Relaxed surfaces of TaPd12 (Im-3)

Miller indices refer to the conventional cell with roughly a = 7.4 Å. A slab's termination, or an adsorbate's site, needn't be the most stable one. Unless it was free, the lattice is the bulk crystal's, which may come from another functional.

A (110) slab (24 Pd and 2 Ta atoms), relaxed in r2SCAN with the first 10 atoms held:
26
Lattice="6.4144 0 0 -2.1381 6.0475 0 0 0 24.4109" pbc="T T F"
Ta 2.138 3.024 10.105
Pd 0.03 4.515 10.76
Pd 0.03 1.711 11.069
Pd 2.673 5.449 11.069
Pd 2.673 0.976 11.724
Pd 4.247 3.202 11.724
Pd 1.603 3.402 12.687
Pd -1.603 5.669 12.76
Pd -0.535 2.047 13.723
Pd 2.168 5.869 13.723
Pd 5.821 0.42 7.613
Pd 2.63 2.676 7.615
Pd 0.04 2.844 8.5
Pd 1.608 5.062 8.5
Pd 1.609 0.578 9.095
Pd 4.268 4.338 9.095
Pd 4.244 1.535 9.479
Pd 2.121 1.32 14.37
Pd 3.739 3.608 14.37
Pd -0.002 4.537 14.691
Ta -2.135 6.045 15.327
Pd 4.358 1.454 16.036
Pd 0.546 2.397 16.331
Pd 2.199 4.734 16.331
Pd 2.07 0.199 16.878
Pd 4.778 4.03 16.878

A (110) slab (48 Pd and 4 Ta atoms), relaxed in r2SCAN:
52
Lattice="6.4144 0 0 -2.1381 12.0951 0 0 0 25.447" pbc="T T F"
Pd 0.605 0.435 7.644
Pd 3.792 2.664 7.632
Pd -0.018 2.876 8.524
Pd 4.788 5.076 8.525
Pd 2.07 8.863 8.549
Pd 0.521 11.084 8.546
Pd 4.827 0.583 9.124
Pd 2.171 4.401 9.096
Pd 0.53 6.673 9.098
Pd 4.349 10.339 9.073
Pd 4.355 7.602 9.411
Pd 2.165 1.555 9.503
Ta 4.278 3.046 10.098
Ta 0.011 9.055 10.097
Pd 2.149 10.565 10.749
Pd -0.002 4.542 10.766
Pd -0.04 1.723 11.1
Pd 3.748 5.464 11.079
Pd 2.122 7.739 11.063
Pd -0.55 11.492 11.072
Pd 3.736 0.977 11.719
Pd 2.178 3.229 11.729
Pd -0.527 7.023 11.723
Pd 4.31 9.233 11.712
Pd 4.812 3.411 12.697
Pd 0.534 9.444 12.653
Pd 1.604 5.675 12.794
Pd 3.741 11.708 12.75
Pd 0.54 2.047 13.728
Pd 4.243 5.886 13.735
Pd 2.665 8.096 13.724
Pd -0.04 11.889 13.718
Pd 4.316 1.301 14.347
Pd 2.689 3.627 14.375
Pd 0.016 7.38 14.384
Pd -1.61 9.654 14.368
Pd -0.011 4.553 14.698
Pd 2.141 10.577 14.681
Ta 2.127 6.063 15.35
Ta 4.275 12.073 15.349
Pd 2.111 1.468 15.944
Pd 4.197 7.517 16.036
Pd 5.863 2.441 16.323
Pd 1.609 8.446 16.349
Pd 4.203 4.78 16.374
Pd -0.033 10.718 16.351
Pd 4.294 0.148 16.923
Pd 1.618 4.035 16.901
Pd 0.069 6.256 16.898
Pd 3.765 10.043 16.922
Pd 0.484 0.36 17.815
Pd 3.671 2.589 17.803

A (310) slab (60 Pd and 5 Ta atoms), relaxed in r2SCAN:
65
Lattice="7.4067 0 0 -3.7033 11.711 0 0 0 25.4069" pbc="T T F"
Pd 0 0.295 7.613
Pd -1.48 8.14 7.635
Pd 1.48 8.14 7.635
Pd 3.703 4.059 7.792
Pd 2.373 1.66 7.941
Pd 5.034 1.66 7.941
Pd -1.375 5.389 8.178
Pd 1.375 5.389 8.178
Ta 3.703 9.419 8.185
Pd 0 2.995 8.275
Pd -1.407 10.737 8.348
Pd 1.407 10.737 8.348
Pd 3.703 6.808 8.507
Pd 0 7.293 9.787
Pd 2.276 3.414 9.966
Pd 5.131 3.414 9.966
Pd 3.703 11.11 10.109
Pd -2.33 8.675 10.207
Pd 2.33 8.675 10.207
Ta 0 4.72 10.338
Pd 2.339 0.732 10.534
Pd 5.068 0.732 10.534
Pd 0 10.001 10.649
Pd 2.293 5.998 10.77
Pd 5.114 5.998 10.77
Pd 0 2.107 10.885
Pd 3.703 2.61 12.167
Pd -2.29 10.407 12.317
Pd 2.29 10.407 12.317
Pd 0 6.412 12.397
Pd 1.36 3.977 12.538
Pd 6.047 3.977 12.538
Ta 3.703 0 12.703
Pd -2.343 7.734 12.869
Pd 2.343 7.734 12.869
Pd 3.703 5.299 13.01
Pd 1.414 1.304 13.09
Pd 5.993 1.304 13.09
Pd 0 9.101 13.24
Pd 3.703 9.604 14.522
Pd -1.411 5.713 14.637
Pd 1.411 5.713 14.637
Pd 3.703 1.71 14.758
Pd -1.365 10.979 14.873
Pd 1.365 10.979 14.873
Ta 3.703 6.991 15.069
Pd 1.374 3.036 15.2
Pd 6.033 3.036 15.2
Pd 0 0.601 15.298
Pd -1.427 8.297 15.441
Pd 1.427 8.297 15.441
Pd 3.703 4.418 15.62
Pd 0 4.903 16.9
Pd 2.296 0.974 17.059
Pd 5.11 0.974 17.059
Pd 3.703 8.716 17.132
Ta 0 2.292 17.222
Pd 2.329 6.322 17.228
Pd 5.078 6.322 17.228
Pd -1.33 10.051 17.466
Pd 1.33 10.051 17.466
Pd 0 7.652 17.615
Pd 2.224 3.571 17.772
Pd 5.183 3.571 17.772
Pd 3.703 11.416 17.794

A (100) slab (36 Pd and 3 Ta atoms), relaxed in r2SCAN with the first 13 atoms held:
39
Lattice="7.4067 0 0 0 7.4067 0 0 0 24.6471" pbc="T T F"
Pd 2.34 1.414 11.153
Pd 5.066 1.414 11.153
Ta 3.703 3.703 11.153
Pd 2.34 5.993 11.153
Pd 5.066 5.993 11.153
Pd 1.414 3.703 12.516
Pd 5.993 3.703 12.516
Pd 0 1.363 12.567
Pd 0 6.044 12.567
Pd 3.703 2.34 13.443
Pd 3.703 5.066 13.443
Pd 2.289 0 13.494
Pd 5.117 0 13.494
Pd 1.344 2.219 7.444
Pd 6.062 2.219 7.444
Pd 1.344 5.188 7.444
Pd 6.062 5.188 7.444
Ta 0 0 7.645
Pd 2.295 0 8.757
Pd 5.112 0 8.757
Pd 3.703 2.344 8.828
Pd 3.703 5.063 8.828
Pd 0 1.377 9.766
Pd 1.44 3.703 9.78
Pd 5.967 3.703 9.78
Pd 0 6.03 9.766
Pd 1.381 2.265 14.84
Pd 6.025 2.265 14.84
Pd 1.381 5.142 14.84
Pd 6.025 5.142 14.84
Ta 0 0 14.867
Pd 2.319 0 16.284
Pd 5.088 0 16.284
Pd 3.703 2.362 16.281
Pd 3.703 5.045 16.281
Pd 0 1.369 17.072
Pd 1.404 3.703 17.072
Pd 6.002 3.703 17.072
Pd 0 6.037 17.072

A (211) slab (48 Pd and 4 Ta atoms), relaxed in r2SCAN:
52
Lattice="6.4144 0 0 0 10.4746 0 0 0 26.9533" pbc="T T F"
Pd 6.305 0.562 7.551
Pd 2.251 9.544 7.743
Pd 1.655 6.868 8.101
Pd 2.759 4.388 8.433
Pd 2.227 1.69 8.641
Pd 4.78 2.568 8.587
Ta 4.27 0.028 9.002
Pd 6.33 8.812 9.114
Pd 3.797 7.881 9.264
Pd 5.901 6.146 9.505
Pd 0.576 3.656 9.836
Pd 0.029 0.999 10.23
Pd 2.152 9.8 10.431
Pd 2.128 5.913 10.537
Pd 4.319 4.277 10.668
Pd 3.72 1.615 10.986
Pd 4.811 9.547 11.351
Pd 0.535 7.82 11.599
Pd 4.333 6.884 11.777
Ta 0.001 5.243 11.943
Pd 2.1 3.61 12.16
Pd 5.892 2.656 12.31
Pd 1.607 0.953 12.568
Pd 2.671 8.872 12.935
Pd 2.126 6.205 13.292
Pd 4.311 4.574 13.449
Pd 4.241 0.663 13.505
Pd 0.012 9.507 13.662
Pd 5.881 6.84 14.018
Pd 0.531 4.284 14.385
Pd 2.661 2.582 14.643
Pd 0.038 1.627 14.793
Ta 2.137 10.469 15.01
Pd 4.219 8.828 15.177
Pd 1.603 7.892 15.354
Pd 3.741 6.165 15.603
Pd 4.833 3.622 15.967
Pd 4.234 0.96 16.285
Pd 0.01 9.799 16.416
Pd 6.401 5.912 16.523
Pd 2.109 4.239 16.723
Pd 1.562 1.581 17.117
Pd 2.652 9.566 17.448
Pd 4.755 7.831 17.689
Pd 2.223 6.9 17.84
Ta 4.282 5.209 17.951
Pd 6.325 3.547 18.312
Pd 3.772 2.669 18.367
Pd 5.794 0.849 18.52
Pd 0.483 8.844 18.852
Pd 6.302 6.168 19.21
Pd 2.247 4.676 19.403

A (321) slab (72 Pd and 6 Ta atoms), relaxed in r2SCAN:
78
Lattice="6.4144 0 0 -2.1381 16.0003 0 0 0 27.74" pbc="T T F"
Pd 0.123 14.266 7.595
Pd 4.147 15.714 7.681
Pd 4.772 7.988 8.652
Pd 3.764 10.555 8.74
Pd 1.599 12.278 8.794
Pd 4.183 13.239 8.777
Pd 2.208 0.614 8.99
Ta 2.126 14.88 9.022
Pd 4.765 1.465 9.079
Pd 2.758 3.284 9.26
Pd 1.641 5.76 9.347
Pd 2.169 8.416 9.443
Pd -0.003 10.068 9.494
Pd -0.008 13.943 10.277
Pd 4.293 15.618 10.401
Pd 0.557 2.306 10.492
Pd -0.518 4.801 10.631
Pd 3.782 6.494 10.745
Pd -0.017 7.487 10.773
Ta 4.294 9.14 10.873
Pd 2.171 10.775 11.02
Pd 4.833 11.737 11.014
Pd 2.685 13.475 11.122
Pd 3.717 0.062 11.257
Pd 4.306 2.753 11.435
Pd 2.102 4.394 11.599
Pd 2.188 8.204 12.233
Pd -0.009 9.838 12.344
Pd 0.534 12.524 12.538
Pd 5.88 0.837 12.748
Pd -0.541 15.123 12.682
Pd 2.094 1.807 12.751
Ta -0.007 3.449 12.86
Pd 4.313 5.082 13.022
Pd 0.518 6.058 13.023
Pd 4.807 7.762 13.108
Pd 3.749 10.342 13.217
Pd 4.303 13.015 13.371
Pd 2.108 14.635 13.525
Pd 4.306 2.508 14.215
Pd 2.111 4.128 14.369
Pd 2.665 6.801 14.523
Pd 1.607 9.381 14.632
Pd -0.518 11.085 14.717
Pd 2.101 12.061 14.718
Ta 0.007 13.695 14.88
Pd 2.672 0.306 14.992
Pd 4.32 15.336 14.989
Pd 0.541 2.021 15.058
Pd -0.534 4.619 15.202
Pd 0.009 7.305 15.396
Pd 4.226 8.94 15.507
Pd 4.312 12.749 16.141
Pd 2.108 14.39 16.305
Pd 4.836 1.081 16.483
Pd 3.729 3.668 16.618
Pd 1.581 5.406 16.726
Pd 4.243 6.368 16.72
Ta 2.121 8.003 16.867
Pd 0.017 9.656 16.967
Pd 2.632 10.65 16.995
Pd 0.518 12.343 17.11
Pd -0.557 14.837 17.248
Pd 2.121 1.525 17.339
Pd 0.008 3.2 17.463
Pd 0.003 7.075 18.246
Pd 4.245 8.727 18.297
Pd 4.774 11.383 18.393
Pd 3.657 13.859 18.48
Ta 4.288 2.263 18.718
Pd 1.649 15.678 18.661
Pd -0.07 0.529 18.75
Pd 4.816 4.865 18.946
Pd 2.232 3.904 18.963
Pd 2.651 6.588 19
Pd 1.642 9.155 19.088
Pd 2.267 1.429 20.059
Pd -0.123 2.877 20.145

A (100) slab (72 Pd and 6 Ta atoms), relaxed in r2SCAN:
78
Lattice="7.4067 0 0 0 14.8134 0 0 0 26.01" pbc="T T F"
Pd 2.201 1.363 7.494
Pd 5.206 1.363 7.494
Pd 2.199 13.456 7.494
Pd 5.208 13.456 7.494
Ta 0 0.002 7.714
Pd 0 2.339 8.792
Pd 0 12.472 8.779
Pd 2.332 3.79 8.879
Pd 5.075 3.79 8.879
Pd 0 5.167 8.894
Pd 0 9.646 8.892
Pd 2.333 11.024 8.868
Pd 5.073 11.024 8.868
Pd 3.703 6.024 9.729
Pd 1.345 7.402 9.723
Pd 6.061 7.402 9.723
Pd 3.703 8.782 9.724
Pd 1.379 0.008 9.812
Pd 6.028 0.008 9.812
Pd 3.703 1.462 9.78
Pd 3.703 13.367 9.779
Ta 3.703 3.714 11.142
Ta 3.703 11.103 11.122
Pd 1.409 2.368 11.176
Pd 5.997 2.368 11.176
Pd 1.424 5.092 11.162
Pd 5.982 5.092 11.162
Pd 1.431 9.713 11.151
Pd 5.976 9.713 11.151
Pd 1.415 12.45 11.153
Pd 5.992 12.45 11.153
Pd 3.703 1.421 12.52
Pd 3.703 5.998 12.496
Pd 3.703 8.817 12.488
Pd 3.703 13.39 12.519
Pd 1.365 0.001 12.582
Pd 6.042 0.001 12.582
Pd 1.364 7.401 12.567
Pd 6.043 7.401 12.567
Pd 2.339 3.709 13.443
Pd 5.068 3.709 13.443
Pd 2.338 11.109 13.428
Pd 5.068 11.109 13.428
Pd 0 2.293 13.522
Pd 0 5.112 13.514
Pd 0 9.689 13.49
Pd 0 12.534 13.491
Pd 2.279 6.018 14.848
Pd 5.128 6.018 14.848
Pd 2.294 8.742 14.834
Pd 5.113 8.742 14.834
Ta 0 0.007 14.888
Pd 2.272 1.397 14.859
Pd 5.134 1.397 14.859
Ta 0 7.396 14.868
Pd 2.289 13.473 14.857
Pd 5.118 13.473 14.857
Pd 0 9.648 16.23
Pd 2.325 11.102 16.198
Pd 5.082 11.102 16.198
Pd 0 12.557 16.231
Pd 0 2.328 16.286
Pd 2.358 3.708 16.287
Pd 5.049 3.708 16.287
Pd 0 5.086 16.281
Pd 1.37 0.086 17.142
Pd 6.037 0.086 17.142
Pd 3.703 1.464 17.118
Pd 3.703 5.943 17.116
Pd 1.372 7.32 17.131
Pd 6.035 7.32 17.131
Pd 3.703 8.771 17.218
Pd 3.703 13.451 17.231
Ta 3.703 11.108 18.296
Pd 1.503 9.747 18.516
Pd 5.904 9.747 18.516
Pd 1.504 12.467 18.516
Pd 5.902 12.467 18.516
